Relaxed crystal structures

CuSCN (P63mc), relaxed in HSE06:
{"group": "P6_3mc", "cell": {"a": 3.892, "c": 10.946}, "sites": [["Cu", "2b", "1/3", "2/3", 0], ["C", "2b", "1/3", "2/3", 0.2817], ["N", "2b", "1/3", "2/3", 0.176], ["S", "2b", "1/3", "2/3", 0.4336]]}

AlSi3C3N (Pmm2), relaxed in HSE06:
{"group": "Pmm2", "cell": {"a": 3.077, "b": 6.15, "c": 4.363}, "sites": [["Al", "1a", 0, 0, 0.012], ["N", "1c", 0.5, 0, 0.2808], ["Si", "2h", 0.5, 0.252, 0.5058], ["C", "2g", 0, 0.2547, 0.7434], ["Si", "1b", 0, 0.5, -0.0076], ["C", "1d", 0.5, 0.5, 0.2428]]}

TiSi31C32 (P-43m), relaxed in HSE06:
{"group": "P-43m", "cell": {"a": 8.721}, "sites": [["Ti", "1a", 0, 0, 0], ["Si", "1b", 0.5, 0.5, 0.5], ["Si", "3c", 0, 0.5, 0.5], ["Si", "3d", 0.5, 0, 0], ["Si", "12i", 0.2516, 0.2516, 0.0001], ["Si", "12i", 0.2502, 0.2502, 0.4999], ["C", "4e", 0.132, 0.132, 0.132], ["C", "4e", 0.6249, 0.6249, 0.6249], ["C", "12i", 0.376, 0.376, 0.1251], ["C", "12i", 0.1252, 0.1252, 0.6248]]}

TiC (F-43m), relaxed in HSE06:
{"group": "F-43m", "cell": {"a": 4.698}, "sites": [["Ti", "4a", 0, 0, 0], ["C", "4c", 0.25, 0.25, 0.25]]}

TiSi39C40 (Pmm2), relaxed in HSE06:
{"group": "Pmm2", "cell": {"a": 3.081, "b": 15.415, "c": 17.434}, "sites": [["Ti", "1a", 0, 0, -0.0004], ["Si", "1a", 0, 0, 0.2508], ["Si", "1a", 0, 0, 0.5], ["Si", "1a", 0, 0, 0.7493], ["C", "1c", 0.5, 0, 0.0705], ["C", "1c", 0.5, 0, 0.3131], ["C", "1c", 0.5, 0, 0.5623], ["C", "1c", 0.5, 0, 0.8119], ["Si", "2h", 0.5, 0.102, 0.1276], ["Si", "2h", 0.5, 0.1002, 0.3754], ["Si", "2h", 0.5, 0.1001, 0.6246], ["Si", "2h", 0.5, 0.1021, 0.8726], ["C", "2g", 0, 0.1016, 0.1898], ["C", "2g", 0, 0.1001, 0.4377], ["C", "2g", 0, 0.1002, 0.687], ["C", "2g", 0, 0.1064, 0.9335], ["Si", "2g", 0, 0.2017, -0.0001], ["Si", "2g", 0, 0.2011, 0.2515], ["Si", "2g", 0, 0.2002, 0.5], ["Si", "2g", 0, 0.201, 0.7485], ["C", "2h", 0.5, 0.2005, 0.0628], ["C", "2h", 0.5, 0.2008, 0.3136], ["C", "2h", 0.5, 0.2002, 0.5623], ["C", "2h", 0.5, 0.2016, 0.8103], ["Si", "2h", 0.5, 0.3005, 0.1254], ["Si", "2h", 0.5, 0.3005, 0.3757], ["Si", "2h", 0.5, 0.3005, 0.6243], ["Si", "2h", 0.5, 0.3006, 0.8745], ["C", "2g", 0, 0.3003, 0.188], ["C", "2g", 0, 0.3004, 0.4379], ["C", "2g", 0, 0.3008, 0.6864], ["C", "2g", 0, 0.3014, 0.9373], ["Si", "2g", 0, 0.4006, 0], ["Si", "2g", 0, 0.4002, 0.2503], ["Si", "2g", 0, 0.4003, 0.5], ["Si", "2g", 0, 0.4002, 0.7495], ["C", "2h", 0.5, 0.4003, 0.0627], ["C", "2h", 0.5, 0.4001, 0.3128], ["C", "2h", 0.5, 0.4004, 0.5621], ["C", "2h", 0.5, 0.4003, 0.812], ["Si", "1d", 0.5, 0.5, 0.1253], ["Si", "1d", 0.5, 0.5, 0.3751], ["Si", "1d", 0.5, 0.5, 0.6248], ["Si", "1d", 0.5, 0.5, 0.8747], ["C", "1b", 0, 0.5, 0.1878], ["C", "1b", 0, 0.5, 0.4374], ["C", "1b", 0, 0.5, 0.6871], ["C", "1b", 0, 0.5, 0.9373]]}

TiSi39C40 (Pm), relaxed in HSE06:
{"group": "Pm", "cell": {"a": 21.358, "b": 3.079, "c": 12.709, "beta": 98.02}, "sites": [["Ti", "1a", -0.0009, 0, -0.0041], ["Si", "1b", 0.1283, 0.5, 0.0003], ["Si", "1a", 0.2521, 0, 0.0002], ["Si", "1b", 0.3759, 0.5, 0.0001], ["Si", "1a", 0.5, 0, -0.0001], ["Si", "1b", 0.6241, 0.5, -0.0002], ["Si", "1a", 0.7481, 0, -0.0002], ["Si", "1b", 0.8717, 0.5, -0.0008], ["C", "1a", 0.0132, 0, 0.1565], ["C", "1b", 0.1383, 0.5, 0.1503], ["C", "1a", 0.2633, 0, 0.1503], ["C", "1b", 0.388, 0.5, 0.1501], ["C", "1a", 0.5125, 0, 0.1499], ["C", "1b", 0.6371, 0.5, 0.1498], ["C", "1a", 0.7618, 0, 0.1498], ["C", "1b", 0.8869, 0.5, 0.1498], ["Si", "1a", 0.1007, 0, 0.201], ["Si", "1b", 0.2258, 0.5, 0.2005], ["Si", "1a", 0.3506, 0, 0.2003], ["Si", "1b", 0.4752, 0.5, 0.2001], ["Si", "1a", 0.5998, 0, 0.2], ["Si", "1b", 0.7244, 0.5, 0.1998], ["Si", "1a", 0.8493, 0, 0.2], ["Si", "1b", 0.9746, 0.5, 0.2018], ["C", "1a", 0.113, 0, 0.3516], ["C", "1b", 0.238, 0.5, 0.3508], ["C", "1a", 0.3629, 0, 0.3507], ["C", "1b", 0.4876, 0.5, 0.3505], ["C", "1a", 0.6124, 0, 0.3503], ["C", "1b", 0.7371, 0.5, 0.3501], ["C", "1a", 0.862, 0, 0.3504], ["C", "1b", 0.987, 0.5, 0.3522], ["Si", "1a", 0.0332, 0, 0.4003], ["Si", "1b", 0.1589, 0.5, 0.4005], ["Si", "1a", 0.2838, 0, 0.4002], ["Si", "1b", 0.4086, 0.5, 0.4002], ["Si", "1a", 0.5333, 0, 0.4], ["Si", "1b", 0.658, 0.5, 0.3998], ["Si", "1a", 0.7827, 0, 0.3994], ["Si", "1b", 0.9078, 0.5, 0.4003], ["C", "1a", 0.0459, 0, 0.5505], ["C", "1b", 0.1713, 0.5, 0.5503], ["C", "1a", 0.2962, 0, 0.5502], ["C", "1b", 0.421, 0.5, 0.5501], ["C", "1a", 0.5457, 0, 0.55], ["C", "1b", 0.6705, 0.5, 0.5498], ["C", "1a", 0.7951, 0, 0.5491], ["C", "1b", 0.9203, 0.5, 0.5502], ["Si", "1a", 0.9663, 0, 0.5995], ["Si", "1b", 0.0921, 0.5, 0.5994], ["Si", "1a", 0.2171, 0, 0.6], ["Si", "1b", 0.342, 0.5, 0.5999], ["Si", "1a", 0.4667, 0, 0.5998], ["Si", "1b", 0.5914, 0.5, 0.5996], ["Si", "1a", 0.7161, 0, 0.5994], ["Si", "1b", 0.8408, 0.5, 0.5986], ["C", "1a", 0.9786, 0, 0.7501], ["C", "1b", 0.105, 0.5, 0.749], ["C", "1a", 0.2299, 0, 0.7499], ["C", "1b", 0.3546, 0.5, 0.7498], ["C", "1a", 0.4792, 0, 0.7497], ["C", "1b", 0.6038, 0.5, 0.7496], ["C", "1a", 0.7284, 0, 0.7494], ["C", "1b", 0.8528, 0.5, 0.7479], ["Si", "1a", 0.8979, 0, 0.798], ["Si", "1b", 0.0259, 0.5, 0.7974], ["Si", "1a", 0.1509, 0, 0.8001], ["Si", "1b", 0.2757, 0.5, 0.8001], ["Si", "1a", 0.4003, 0, 0.8], ["Si", "1b", 0.5248, 0.5, 0.7998], ["Si", "1a", 0.6494, 0, 0.7997], ["Si", "1b", 0.7739, 0.5, 0.7997], ["C", "1a", 0.9054, 0, 0.9461], ["C", "1b", 0.0435, 0.5, 0.9446], ["C", "1a", 0.1655, 0, 0.9506], ["C", "1b", 0.289, 0.5, 0.9505], ["C", "1a", 0.413, 0, 0.9504], ["C", "1b", 0.5371, 0.5, 0.9502], ["C", "1a", 0.6611, 0, 0.9502], ["C", "1b", 0.7846, 0.5, 0.9502]]}

TiSi39C40 (Pm), relaxed in HSE06:
{"group": "Pm", "cell": {"a": 5.335, "b": 12.33, "c": 12.705, "beta": 98.05}, "sites": [["Ti", "1a", -0.0004, 0, -0.005], ["Si", "2c", 0.0005, 0.2533, 0], ["Si", "1b", 0, 0.5, 0.0001], ["Si", "2c", 0.4997, 0.1274, -0.0002], ["Si", "2c", 0.4999, 0.3757, -0.0002], ["C", "1a", 0.052, 0, 0.1554], ["C", "2c", 0.0501, 0.2506, 0.1501], ["C", "1b", 0.0497, 0.5, 0.15], ["C", "2c", 0.5501, 0.1254, 0.15], ["C", "2c", 0.5499, 0.3751, 0.1499], ["Si", "1a", 0.4018, 0, 0.2006], ["Si", "2c", 0.4, 0.2503, 0.2002], ["Si", "1b", 0.3996, 0.5, 0.2], ["Si", "2c", 0.9002, 0.1257, 0.2006], ["Si", "2c", 0.8998, 0.3753, 0.2002], ["C", "1a", 0.4523, 0, 0.3512], ["C", "2c", 0.4503, 0.2501, 0.3506], ["C", "1b", 0.4498, 0.5, 0.3504], ["C", "2c", 0.9504, 0.1256, 0.351], ["C", "2c", 0.9499, 0.3752, 0.3505], ["Si", "1a", 0.1334, 0, 0.3996], ["Si", "2c", 0.1334, 0.2504, 0.4], ["Si", "1b", 0.1332, 0.5, 0.4], ["Si", "2c", 0.6341, 0.1251, 0.4004], ["Si", "2c", 0.633, 0.3752, 0.3999], ["C", "1a", 0.1835, 0, 0.55], ["C", "2c", 0.1834, 0.2503, 0.5499], ["C", "1b", 0.1832, 0.5, 0.55], ["C", "2c", 0.6841, 0.125, 0.5503], ["C", "2c", 0.6829, 0.3752, 0.5498], ["Si", "1a", 0.8673, 0, 0.6003], ["Si", "2c", 0.8664, 0.2505, 0.5993], ["Si", "1b", 0.8664, 0.5, 0.5996], ["Si", "2c", 0.3666, 0.1253, 0.5991], ["Si", "2c", 0.3665, 0.3752, 0.5997], ["C", "1a", 0.9178, 0, 0.7519], ["C", "2c", 0.9159, 0.2509, 0.7489], ["C", "1b", 0.9162, 0.5, 0.7495], ["C", "2c", 0.4169, 0.1257, 0.7485], ["C", "2c", 0.4165, 0.3752, 0.7498], ["Si", "1a", 0.5949, 0, 0.7987], ["Si", "2c", 0.6004, 0.2505, 0.7997], ["Si", "1b", 0.6001, 0.5, 0.7999], ["Si", "2c", 0.1015, 0.1273, 0.7989], ["Si", "2c", 0.0999, 0.3755, 0.7999], ["C", "1a", 0.6263, 0, 0.9473], ["C", "2c", 0.6525, 0.2515, 0.9502], ["C", "1b", 0.6508, 0.5, 0.9503], ["C", "2c", 0.157, 0.135, 0.9472], ["C", "2c", 0.1508, 0.3769, 0.9503]]}

TiSi39C40 (Cm), relaxed in HSE06:
{"group": "Cm", "cell": {"a": 10.674, "b": 12.324, "c": 12.707, "beta": 98.05}, "sites": [["Ti", "2a", -0.0008, 0, -0.0045], ["Si", "2a", 0.4998, 0, 0], ["Si", "4b", 0.0002, 0.2509, 0.0001], ["Si", "4b", 0.2522, 0.126, -0.0001], ["Si", "4b", 0.2476, 0.3743, -0.0002], ["C", "2a", 0.0259, 0, 0.1557], ["C", "2a", 0.525, 0, 0.1501], ["C", "4b", 0.025, 0.25, 0.1502], ["C", "4b", 0.2754, 0.1251, 0.15], ["C", "4b", 0.2746, 0.3749, 0.15], ["Si", "2a", 0.2008, 0, 0.2006], ["Si", "2a", 0.6999, 0, 0.2001], ["Si", "4b", 0.2, 0.2499, 0.2002], ["Si", "4b", 0.4503, 0.125, 0.2003], ["Si", "4b", 0.4496, 0.3746, 0.2007], ["C", "2a", 0.2258, 0, 0.351], ["C", "2a", 0.7251, 0, 0.3506], ["C", "4b", 0.2251, 0.2499, 0.3507], ["C", "4b", 0.4753, 0.125, 0.3506], ["C", "4b", 0.4747, 0.3745, 0.3512], ["Si", "2a", 0.0665, 0, 0.3997], ["Si", "2a", 0.5667, 0, 0.4], ["Si", "4b", 0.0666, 0.2501, 0.4001], ["Si", "4b", 0.3169, 0.125, 0.4], ["Si", "4b", 0.3165, 0.375, 0.4003], ["C", "2a", 0.0916, 0, 0.5501], ["C", "2a", 0.5917, 0, 0.55], ["C", "4b", 0.0917, 0.2499, 0.5499], ["C", "4b", 0.3418, 0.125, 0.5498], ["C", "4b", 0.3416, 0.3751, 0.5504], ["Si", "2a", 0.9334, 0, 0.6003], ["Si", "2a", 0.4334, 0, 0.5996], ["Si", "4b", 0.9332, 0.2501, 0.5994], ["Si", "4b", 0.1835, 0.125, 0.5993], ["Si", "4b", 0.183, 0.3748, 0.5996], ["C", "2a", 0.9586, 0, 0.7517], ["C", "2a", 0.4583, 0, 0.7496], ["C", "4b", 0.958, 0.2503, 0.749], ["C", "4b", 0.209, 0.125, 0.749], ["C", "4b", 0.2076, 0.3745, 0.7493], ["Si", "2a", 0.7973, 0, 0.7989], ["Si", "2a", 0.3001, 0, 0.7996], ["Si", "4b", 0.8002, 0.2498, 0.7997], ["Si", "4b", 0.0512, 0.1267, 0.7988], ["Si", "4b", 0.0496, 0.375, 0.7999], ["C", "2a", 0.8131, 0, 0.9472], ["C", "2a", 0.3253, 0, 0.9502], ["C", "4b", 0.8263, 0.2489, 0.9503], ["C", "4b", 0.0808, 0.133, 0.9472], ["C", "4b", 0.0732, 0.3753, 0.9505]]}

TiSi39C40 (Pm), relaxed in HSE06:
{"group": "Pm", "cell": {"a": 10.68, "b": 3.08, "c": 25.163, "beta": 89.96}, "sites": [["Ti", "1a", -0.001, 0, -0.0016], ["Si", "1b", 0.2546, 0.5, 0.0001], ["Si", "1a", 0.5004, 0, 0.0001], ["Si", "1b", 0.7458, 0.5, -0.0003], ["C", "1a", 0.0006, 0, 0.0786], ["C", "1b", 0.251, 0.5, 0.0752], ["C", "1a", 0.5005, 0, 0.0752], ["C", "1b", 0.75, 0.5, 0.075], ["Si", "1a", 0.1678, 0, 0.1009], ["Si", "1b", 0.4174, 0.5, 0.1005], ["Si", "1a", 0.6668, 0, 0.1004], ["Si", "1b", 0.9163, 0.5, 0.1014], ["C", "1a", 0.1677, 0, 0.1761], ["C", "1b", 0.4171, 0.5, 0.1757], ["C", "1a", 0.6668, 0, 0.1757], ["C", "1b", 0.916, 0.5, 0.1765], ["Si", "1a", 0.0002, 0, 0.2006], ["Si", "1b", 0.2507, 0.5, 0.2008], ["Si", "1a", 0.5003, 0, 0.2005], ["Si", "1b", 0.7498, 0.5, 0.2008], ["C", "1a", 0.0003, 0, 0.2756], ["C", "1b", 0.2503, 0.5, 0.2756], ["C", "1a", 0.5001, 0, 0.2754], ["C", "1b", 0.7499, 0.5, 0.2756], ["Si", "1a", 0.8335, 0, 0.3004], ["Si", "1b", 0.0836, 0.5, 0.3004], ["Si", "1a", 0.3336, 0, 0.3004], ["Si", "1b", 0.5833, 0.5, 0.3004], ["C", "1a", 0.8334, 0, 0.3753], ["C", "1b", 0.0835, 0.5, 0.3754], ["C", "1a", 0.3335, 0, 0.3754], ["C", "1b", 0.5833, 0.5, 0.3753], ["Si", "1a", 0.6667, 0, 0.4001], ["Si", "1b", 0.9168, 0.5, 0.4001], ["Si", "1a", 0.1668, 0, 0.4002], ["Si", "1b", 0.4167, 0.5, 0.4002], ["C", "1a", 0.6667, 0, 0.4751], ["C", "1b", 0.9167, 0.5, 0.4751], ["C", "1a", 0.1667, 0, 0.4751], ["C", "1b", 0.4167, 0.5, 0.4751], ["Si", "1a", 0.5, 0, 0.4999], ["Si", "1b", 0.75, 0.5, 0.4999], ["Si", "1a", 0, 0, 0.4999], ["Si", "1b", 0.25, 0.5, 0.4999], ["C", "1a", 0.4999, 0, 0.5748], ["C", "1b", 0.7499, 0.5, 0.5748], ["C", "1a", 0, 0, 0.5749], ["C", "1b", 0.25, 0.5, 0.5749], ["Si", "1a", 0.3333, 0, 0.5997], ["Si", "1b", 0.5832, 0.5, 0.5996], ["Si", "1a", 0.8333, 0, 0.5996], ["Si", "1b", 0.0833, 0.5, 0.5997], ["C", "1a", 0.3332, 0, 0.6747], ["C", "1b", 0.5832, 0.5, 0.6745], ["C", "1a", 0.8332, 0, 0.6746], ["C", "1b", 0.0832, 0.5, 0.6747], ["Si", "1a", 0.1666, 0, 0.6995], ["Si", "1b", 0.4167, 0.5, 0.6994], ["Si", "1a", 0.6664, 0, 0.6993], ["Si", "1b", 0.9165, 0.5, 0.6994], ["C", "1a", 0.1665, 0, 0.7745], ["C", "1b", 0.4168, 0.5, 0.7744], ["C", "1a", 0.6662, 0, 0.7741], ["C", "1b", 0.9163, 0.5, 0.7743], ["Si", "1a", -0.0005, 0, 0.7992], ["Si", "1b", 0.2505, 0.5, 0.7992], ["Si", "1a", 0.5, 0, 0.7994], ["Si", "1b", 0.7493, 0.5, 0.7989], ["C", "1a", -0.0011, 0, 0.8744], ["C", "1b", 0.2511, 0.5, 0.874], ["C", "1a", 0.4999, 0, 0.8744], ["C", "1b", 0.7487, 0.5, 0.8735], ["Si", "1a", 0.8303, 0, 0.8987], ["Si", "1b", 0.085, 0.5, 0.8983], ["Si", "1a", 0.3338, 0, 0.8997], ["Si", "1b", 0.5827, 0.5, 0.8997], ["C", "1a", 0.8212, 0, 0.9728], ["C", "1b", 0.0948, 0.5, 0.9719], ["C", "1a", 0.3363, 0, 0.975], ["C", "1b", 0.5808, 0.5, 0.975]]}
